Relaxed structures from a DFT study of C on Ga's site at the As core of the 90° Shockley partial in GaAs (F-43m)

They can include metastable forms and reference structures, such as a clean host or a free molecule. Learned potentials proposed many of the starting structures, and made any amorphous part.

The defect in the dipole's cell (As288CGa287, charge -1), relaxed in r2SCAN:
576
Lattice="19.6274 -19.6999 0.0151 21.968 19.6999 -0.0305 0 0 16.0337" pbc="T T T"
As 20.435 -16.828 0.03
Ga 22.725 -16.001 0.024
As 15.674 -13.54 0.028
As 22.622 -13.544 0.016
Ga 17.995 -12.716 0.024
As 10.992 -10.299 0.044
As 17.967 -10.255 0.015
Ga 13.314 -9.435 0.014
Ga 20.286 -9.436 0.008
As 20.321 -6.977 0.003
Ga 29.485 -6.215 -0.002
Ga 8.596 -6.126 0.027
Ga 15.701 -6.146 0.004
As 8.502 -3.667 0.028
Ga 3.794 -2.864 0.035
As 38.133 -0.428 0.009
As 35.433 2.794 0.019
Ga 37.729 3.701 0.013
Ga 16.643 3.759 -0.009
As 30.609 6.088 0.027
As 16.71 6.196 -0.005
As 23.584 6.166 -0.012
Ga 32.963 6.89 0.042
Ga 19.003 7.004 -0.014
Ga 25.917 6.974 -0.007
As 25.947 9.436 -0.003
As 19.018 9.452 -0.008
Ga 14.427 10.231 0.014
Ga 21.312 10.285 -0.003
Ga 28.275 10.255 0.012
As 21.263 12.743 0.007
As 28.245 12.721 0.001
Ga 16.646 13.559 0.017
Ga 23.569 13.553 -0.001
As 23.453 16.009 0.005
Ga 18.805 16.824 0.007
As 36.157 -3.686 0.062
Ga 31.791 -2.955 0.124
As 3.414 -0.415 0.111
Ga 1.056 0.409 0.074
Ga 7.908 0.396 0.07
Ga 30.609 3.603 0.057
As 14.39 12.669 0.051
Ga 35.779 0.33 0.197
Ga 13.888 0.621 0.267
As 32.465 -0.678 0.538
Ga 11.645 0.61 1.304
As 12.24 -3.575 1.857
As 28.769 -0.486 1.913
Ga 24.341 0.423 1.912
As 10.974 2.933 1.895
Ga 8.71 7.019 1.941
As 16.998 -16.805 2.023
Ga 19.3 -15.984 2.031
As 19.171 -13.536 2.024
As 26.052 -13.503 1.99
Ga 14.461 -12.786 2.041
Ga 21.476 -12.715 2.018
As 14.464 -10.293 2.025
As 21.437 -10.262 2.009
As 28.313 -10.248 1.979
Ga 30.623 -9.483 1.988
Ga 9.825 -9.411 2.039
Ga 16.795 -9.448 2.024
Ga 23.739 -9.434 2.004
As 30.618 -7.056 1.988
As 16.837 -6.976 2.022
As 23.763 -6.983 1.997
As 9.83 -6.913 2.025
Ga 19.173 -6.156 2.01
Ga 26.068 -6.176 1.986
Ga 12.177 -6.059 1.95
As 5.019 -3.67 2.04
As 19.304 -3.694 2.01
As 26.155 -3.722 1.979
Ga 21.643 -2.857 1.988
Ga 28.458 -2.935 1.973
Ga 14.683 -2.811 1.978
As 21.978 -0.408 1.97
Ga 17.5 0.415 2.022
Ga 39.168 0.443 2.024
As 4.244 2.873 2.013
As 17.718 2.874 1.994
As 24.642 2.873 1.97
Ga 20.021 3.706 1.991
Ga 27.02 3.66 1.974
Ga 6.498 3.756 1.967
Ga 13.216 3.825 1.964
As 27.093 6.133 1.989
As 13.272 6.244 1.993
As 20.127 6.163 1.991
Ga 29.444 6.933 2.033
Ga 15.575 6.998 1.999
Ga 22.436 6.994 1.992
As 15.577 9.434 2.011
As 29.465 9.423 2.015
As 22.468 9.454 1.998
Ga 17.865 10.258 1.994
Ga 24.784 10.275 2
As 17.82 12.704 1.992
As 24.755 12.736 2.002
Ga 20.093 13.563 2.015
Ga 27.075 13.568 2.009
As 19.965 16.026 2.023
Ga 22.254 16.83 2.009
Ga 32.896 -6.218 2.087
Ga 7.342 -2.796 2.075
Ga 35.064 -2.742 2.093
As 15.211 -0.4 2.056
Ga 4.642 0.423 2.082
As 31.717 2.704 2.094
Ga 34.19 3.374 2.067
As 34.129 5.949 2.05
As 21.884 19.282 2.052
As 32.861 -3.786 2.151
As 7.027 -0.341 2.214
Ga 31.078 0.295 2.246
As 34.754 -0.287 2.423
As 11.755 -0.362 3.634
Ga 11.191 -2.753 3.917
Ga 27.662 0.393 3.878
Ga 9.862 3.803 3.925
As 9.85 6.236 3.938
As 20.448 -16.816 4.04
Ga 22.739 -15.992 4.035
As 15.664 -13.608 4.036
As 22.625 -13.541 4.022
Ga 17.987 -12.751 4.029
Ga 24.916 -12.718 4.009
As 10.989 -10.294 4.034
As 17.963 -10.284 4.021
As 24.87 -10.272 4.004
Ga 20.282 -9.452 4.014
Ga 27.165 -9.471 3.988
Ga 13.304 -9.403 4.013
As 20.321 -6.991 4.008
As 27.161 -7.04 3.99
As 13.323 -6.91 3.989
Ga 29.469 -6.319 3.987
Ga 22.635 -6.156 3.999
Ga 15.678 -6.114 4.022
Ga 8.674 -6.011 4.034
As 29.463 -3.91 3.966
As 36.21 -3.789 3.986
As 22.756 -3.699 3.992
As 15.776 -3.646 4.028
As 8.698 -3.5 4.04
Ga 3.777 -2.876 4.033
Ga 25.072 -2.876 3.98
Ga 18.159 -2.848 4.01
Ga 38.396 -2.82 4.034
As 3.436 -0.42 4.035
As 25.353 -0.423 3.958
Ga 1.118 0.428 4.022
Ga 14.054 0.397 4.043
Ga 20.872 0.425 4.006
As 28.16 2.82 3.999
As 14.288 2.872 3.951
As 21.156 2.877 3.99
As 7.578 2.998 3.996
Ga 37.796 3.62 4.021
Ga 16.582 3.69 3.993
Ga 23.491 3.706 3.979
As 16.681 6.147 4
As 23.596 6.169 3.989
Ga 32.96 6.902 4.01
Ga 12.139 7.025 3.994
Ga 18.98 6.974 3.995
Ga 25.93 6.987 3.989
As 19.005 9.428 3.997
As 12.129 9.452 3.995
As 25.969 9.458 3.998
Ga 14.433 10.217 4.02
Ga 21.302 10.264 4.001
Ga 28.302 10.296 4.009
As 14.412 12.645 4.046
As 21.262 12.722 4.004
As 28.304 12.782 4.005
Ga 16.684 13.474 4.008
Ga 23.565 13.539 4.004
As 23.446 15.993 4.003
As 18.522 -0.404 4.065
As 37.933 -0.291 4.061
C 35.938 0.366 4.069
As 35.573 2.483 4.058
Ga 30.593 3.579 4.077
As 30.608 6.073 4.055
Ga 31.683 -3.036 4.158
Ga 8.068 0.607 4.298
As 31.204 -0.635 4.631
Ga 10.309 0.598 5.331
As 28.912 -0.609 5.719
As 35.018 -0.354 5.743
Ga 28.445 -3.005 5.949
Ga 35.134 -2.886 5.946
As 10.944 2.923 5.906
As 19.173 -13.534 6.039
As 26.052 -13.499 6.027
Ga 14.514 -12.725 6.03
Ga 21.479 -12.715 6.028
As 14.486 -10.253 6.012
As 21.437 -10.261 6.02
As 28.319 -10.248 5.992
Ga 30.621 -9.459 6.015
Ga 9.823 -9.413 6.033
Ga 16.814 -9.433 6.02
Ga 23.739 -9.436 6.006
As 16.851 -6.971 6.011
As 23.76 -6.986 6.004
As 30.623 -7.026 6.013
As 9.829 -6.916 6.035
Ga 19.184 -6.154 6.01
Ga 26.067 -6.191 5.994
Ga 12.173 -6.06 6.012
As 4.994 -3.7 6.028
As 19.312 -3.697 6.002
As 26.141 -3.744 5.988
As 12.226 -3.57 6.009
Ga 21.648 -2.862 5.996
Ga 7.303 -2.815 6.024
As 21.981 -0.413 6.002
Ga 24.299 0.44 5.972
Ga 39.271 0.447 6.011
As 4.24 2.879 6.029
As 17.697 2.87 6.002
As 24.624 2.886 5.99
Ga 34.304 3.578 6.027
Ga 13.234 3.717 5.965
Ga 20.014 3.695 5.992
Ga 26.987 3.696 5.973
Ga 6.505 3.759 6.026
As 34.187 6.073 5.995
As 13.259 6.168 5.981
As 20.122 6.156 5.999
As 27.081 6.159 6
Ga 8.717 7.012 5.959
Ga 15.555 6.972 6.005
Ga 22.434 6.983 5.994
Ga 29.431 6.957 6.029
As 15.572 9.415 6.02
As 22.465 9.443 6.002
As 29.459 9.438 6.018
Ga 17.866 10.234 6.006
Ga 24.782 10.26 6.002
As 17.834 12.68 6.007
As 24.746 12.72 6.005
Ga 27.063 13.546 6.003
Ga 20.105 13.555 6.001
As 19.988 16.021 5.995
Ga 22.279 16.833 6.007
As 21.984 19.293 5.998
As 17.006 -16.806 6.081
Ga 19.308 -15.983 6.055
Ga 32.921 -6.239 6.064
As 32.903 -3.796 6.108
Ga 14.638 -2.782 6.055
As 6.748 -0.403 6.105
Ga 4.468 0.414 6.072
Ga 17.325 0.423 6.062
As 31.936 2.813 6.095
As 14.931 -0.33 6.194
Ga 32.666 0.448 6.251
As 10.196 -0.39 7.641
Ga 27.899 0.414 7.838
Ga 10.812 -2.779 7.918
As 25.501 -0.415 7.908
Ga 35.983 0.403 7.893
Ga 9.877 3.773 7.926
Ga 22.737 -15.994 8.047
As 15.689 -13.522 8.049
As 22.631 -13.536 8.033
Ga 18.011 -12.705 8.044
Ga 24.912 -12.675 8.019
As 10.99 -10.286 8.034
As 17.973 -10.246 8.032
As 24.884 -10.231 8.012
Ga 13.315 -9.429 8.019
Ga 20.293 -9.43 8.025
Ga 27.188 -9.43 7.995
As 13.353 -6.953 7.994
As 20.325 -6.972 8.019
As 27.208 -6.983 7.999
Ga 29.514 -6.19 8.01
Ga 8.595 -6.124 8.04
Ga 15.7 -6.144 8.018
Ga 22.643 -6.148 8.009
As 36.222 -3.753 7.982
As 8.501 -3.666 8.043
As 15.828 -3.686 8.01
As 22.764 -3.688 8.002
As 29.578 -3.735 7.989
Ga 3.804 -2.866 8.046
Ga 18.187 -2.866 8.01
Ga 25.086 -2.858 7.984
As 18.531 -0.42 8.009
As 38.264 -0.43 8.036
Ga 20.852 0.429 7.988
As 7.634 2.879 8.007
As 21.142 2.879 8.001
As 28.197 2.854 7.951
As 14.362 3.002 8.002
Ga 23.475 3.713 7.992
Ga 37.775 3.726 8.045
Ga 16.643 3.758 8.007
As 30.611 6.09 8.027
As 9.845 6.208 7.957
As 16.711 6.194 8.01
As 23.582 6.169 8.004
Ga 32.96 6.91 8.004
Ga 12.142 6.988 7.982
Ga 19.004 7.003 8.007
Ga 25.915 6.977 8.007
As 12.136 9.419 7.988
As 19.019 9.45 8.016
As 25.945 9.439 8.013
Ga 14.43 10.223 8.024
Ga 21.315 10.279 8.006
Ga 28.274 10.256 8.023
As 21.271 12.736 8.009
As 28.244 12.722 8.016
Ga 16.682 13.498 7.996
Ga 23.577 13.548 8.013
As 23.464 16.003 8.013
Ga 18.854 16.805 8.024
As 20.45 -16.822 8.061
As 3.451 -0.415 8.116
Ga 1.112 0.418 8.073
Ga 7.906 0.396 8.086
As 35.475 2.824 8.061
Ga 30.611 3.602 8.059
As 14.403 12.663 8.06
Ga 31.892 -2.996 8.166
Ga 13.888 0.62 8.283
As 32.498 -0.606 8.582
Ga 11.644 0.609 9.32
As 34.734 -0.599 9.747
As 12.238 -3.573 9.873
As 28.789 -0.473 9.897
Ga 24.33 0.431 9.925
As 10.974 2.932 9.911
As 19.178 -13.529 10.045
As 26.05 -13.505 10.007
Ga 21.483 -12.711 10.035
As 14.468 -10.262 10.036
As 21.443 -10.256 10.026
As 28.309 -10.255 9.996
Ga 30.618 -9.502 10.003
Ga 9.824 -9.409 10.045
Ga 16.802 -9.432 10.038
Ga 23.745 -9.429 10.019
As 30.607 -7.076 10.002
As 16.839 -6.964 10.038
As 23.771 -6.977 10.011
As 9.83 -6.912 10.037
Ga 26.077 -6.169 10
Ga 12.177 -6.057 9.965
Ga 19.176 -6.149 10.025
As 19.304 -3.688 10.025
As 26.171 -3.712 9.987
Ga 35.107 -3.015 10.015
Ga 21.641 -2.853 10.002
Ga 28.48 -2.931 9.988
Ga 14.682 -2.81 9.995
As 21.972 -0.404 9.985
Ga 17.499 0.416 10.04
As 4.246 2.871 10.037
As 17.718 2.876 10.012
As 24.641 2.879 9.984
Ga 34.161 3.564 10.047
Ga 20.02 3.71 10.011
Ga 27.019 3.668 9.988
Ga 6.498 3.753 9.987
Ga 13.216 3.824 9.98
As 27.093 6.139 10.002
As 34.11 6.064 10.024
As 13.273 6.243 10.008
As 20.126 6.168 10.015
Ga 29.445 6.937 10.041
Ga 8.708 7.013 9.958
Ga 15.576 6.996 10.015
Ga 22.436 6.997 10.01
As 15.579 9.432 10.026
As 29.465 9.425 10.026
As 22.466 9.457 10.016
Ga 17.863 10.265 10.018
Ga 24.784 10.275 10.018
As 17.818 12.715 10.021
As 24.754 12.736 10.022
Ga 20.109 13.532 10.022
Ga 27.075 13.567 10.026
As 19.999 15.982 10.028
Ga 22.278 16.82 10.022
As 21.967 19.278 10.041
As 16.993 -16.808 10.068
Ga 19.296 -15.98 10.061
Ga 14.475 -12.744 10.051
Ga 32.889 -6.286 10.105
As 5.018 -3.671 10.06
Ga 7.341 -2.799 10.093
As 15.209 -0.398 10.074
Ga 4.645 0.421 10.107
Ga 39.287 0.441 10.054
As 31.716 2.769 10.117
As 32.854 -3.856 10.2
As 7.03 -0.343 10.234
Ga 31.054 0.38 10.326
As 11.751 -0.362 11.652
Ga 11.19 -2.754 11.935
Ga 27.663 0.397 11.874
Ga 9.863 3.799 11.943
As 22.622 -13.545 12.041
Ga 18 -12.718 12.046
Ga 24.913 -12.722 12.027
As 17.972 -10.259 12.037
As 24.866 -10.276 12.021
Ga 27.161 -9.477 12.006
Ga 13.305 -9.391 12.033
Ga 20.291 -9.439 12.03
As 20.327 -6.982 12.023
As 27.156 -7.044 12.005
As 13.323 -6.902 12.007
Ga 29.465 -6.333 12.006
Ga 22.64 -6.151 12.013
Ga 15.679 -6.109 12.04
As 29.461 -3.922 11.978
As 22.758 -3.695 12.002
As 15.777 -3.642 12.046
Ga 25.073 -2.872 11.986
Ga 18.16 -2.845 12.028
As 25.355 -0.419 11.96
As 38.079 -0.428 11.979
Ga 20.873 0.426 12.025
Ga 35.701 0.401 11.997
As 28.154 2.825 12.012
As 35.418 2.848 12.036
As 14.287 2.873 11.969
As 21.158 2.879 12.007
As 7.58 2.996 12.014
Ga 16.582 3.692 12.011
Ga 23.493 3.709 11.997
Ga 37.75 3.699 12.027
As 16.68 6.149 12.019
As 9.849 6.231 11.954
As 23.598 6.173 12.008
Ga 32.944 6.934 12.037
Ga 12.139 7.021 12.011
Ga 18.976 6.984 12.017
Ga 25.933 6.987 12.009
As 12.128 9.447 12.012
As 18.998 9.442 12.025
As 25.97 9.459 12.017
Ga 14.435 10.209 12.038
Ga 21.301 10.263 12.023
Ga 28.305 10.295 12.027
As 21.259 12.717 12.03
As 28.304 12.781 12.024
Ga 16.674 13.515 12.038
Ga 23.562 13.537 12.026
As 23.444 15.991 12.03
Ga 18.833 16.82 12.024
As 20.442 -16.823 12.065
Ga 22.734 -15.996 12.057
As 15.678 -13.543 12.051
As 10.985 -10.272 12.051
Ga 8.675 -6.017 12.054
As 36.207 -3.737 12.065
As 8.697 -3.504 12.06
Ga 3.775 -2.879 12.056
As 3.435 -0.423 12.063
As 18.523 -0.401 12.083
Ga 1.115 0.42 12.06
Ga 14.052 0.398 12.061
Ga 30.576 3.606 12.119
As 30.598 6.093 12.072
As 14.415 12.634 12.073
Ga 31.676 -3.047 12.205
Ga 8.062 0.604 12.322
As 31.169 -0.637 12.638
Ga 10.306 0.595 13.352
As 28.88 -0.632 13.715
As 10.945 2.92 13.924
As 26.046 -13.507 14.045
Ga 21.469 -12.725 14.046
As 21.43 -10.268 14.037
As 28.307 -10.262 14.01
As 14.484 -10.241 14.034
Ga 30.608 -9.479 14.032
Ga 16.814 -9.427 14.039
Ga 23.732 -9.443 14.023
As 30.596 -7.055 14.035
As 16.852 -6.967 14.029
As 23.752 -6.993 14.02
Ga 19.186 -6.152 14.027
Ga 26.058 -6.201 14.011
Ga 12.174 -6.061 14.034
As 26.121 -3.754 13.997
As 19.315 -3.695 14.018
As 12.227 -3.57 14.028
Ga 28.424 -3.031 13.963
Ga 21.652 -2.861 14.011
Ga 7.3 -2.817 14.046
As 21.99 -0.414 14.017
Ga 24.311 0.437 13.988
Ga 39.2 0.42 14.021
As 4.239 2.874 14.047
As 17.697 2.871 14.02
As 24.626 2.884 14.007
Ga 13.234 3.718 13.983
Ga 20.015 3.695 14.009
Ga 26.989 3.691 13.999
Ga 6.503 3.753 14.043
As 34.156 6.131 14.041
As 13.259 6.169 14
As 20.123 6.157 14.015
As 27.085 6.155 14.021
Ga 8.71 7.001 13.976
Ga 15.554 6.974 14.024
Ga 22.435 6.985 14.014
As 15.568 9.417 14.044
As 22.464 9.446 14.025
As 29.46 9.44 14.041
Ga 17.853 10.264 14.032
Ga 24.781 10.261 14.022
As 24.743 12.721 14.027
Ga 20.096 13.547 14.032
Ga 27.061 13.545 14.024
As 19.981 16 14.039
Ga 22.264 16.832 14.033
As 21.939 19.289 14.027
As 16.952 -16.821 14.068
Ga 19.265 -15.999 14.063
As 19.16 -13.542 14.054
Ga 14.504 -12.71 14.053
Ga 9.827 -9.42 14.065
As 9.831 -6.921 14.059
Ga 32.889 -6.274 14.083
As 32.846 -3.855 14.149
As 4.99 -3.7 14.051
Ga 35.044 -2.889 14.061
Ga 14.639 -2.782 14.074
As 6.739 -0.405 14.132
As 34.762 -0.438 14.069
Ga 4.455 0.409 14.104
Ga 17.326 0.424 14.081
As 31.89 2.812 14.122
Ga 34.22 3.665 14.069
Ga 29.433 6.962 14.059
As 17.807 12.718 14.051
As 14.931 -0.33 14.212
Ga 32.443 0.406 14.418
As 10.197 -0.392 15.661
Ga 10.813 -2.78 15.936
As 25.511 -0.422 15.925
Ga 27.916 0.401 15.87
Ga 9.878 3.773 15.943
Ga 24.904 -12.684 16.036
As 24.872 -10.243 16.03
Ga 27.175 -9.445 16.013
As 13.353 -6.957 16.017
As 27.186 -7.004 16.018
Ga 22.639 -6.152 16.027
As 29.52 -3.778 16.004
As 15.83 -3.688 16.028
As 22.762 -3.691 16.019
Ga 18.19 -2.868 16.028
Ga 25.085 -2.863 16.003
As 18.537 -0.422 16.025
Ga 20.859 0.425 16.004
As 28.198 2.845 15.977
As 7.635 2.878 16.024
As 21.144 2.876 16.017
As 14.362 3.003 16.019
Ga 23.478 3.709 16.011
As 9.845 6.208 15.975
Ga 12.141 6.99 16.002
As 12.134 9.421 16.008
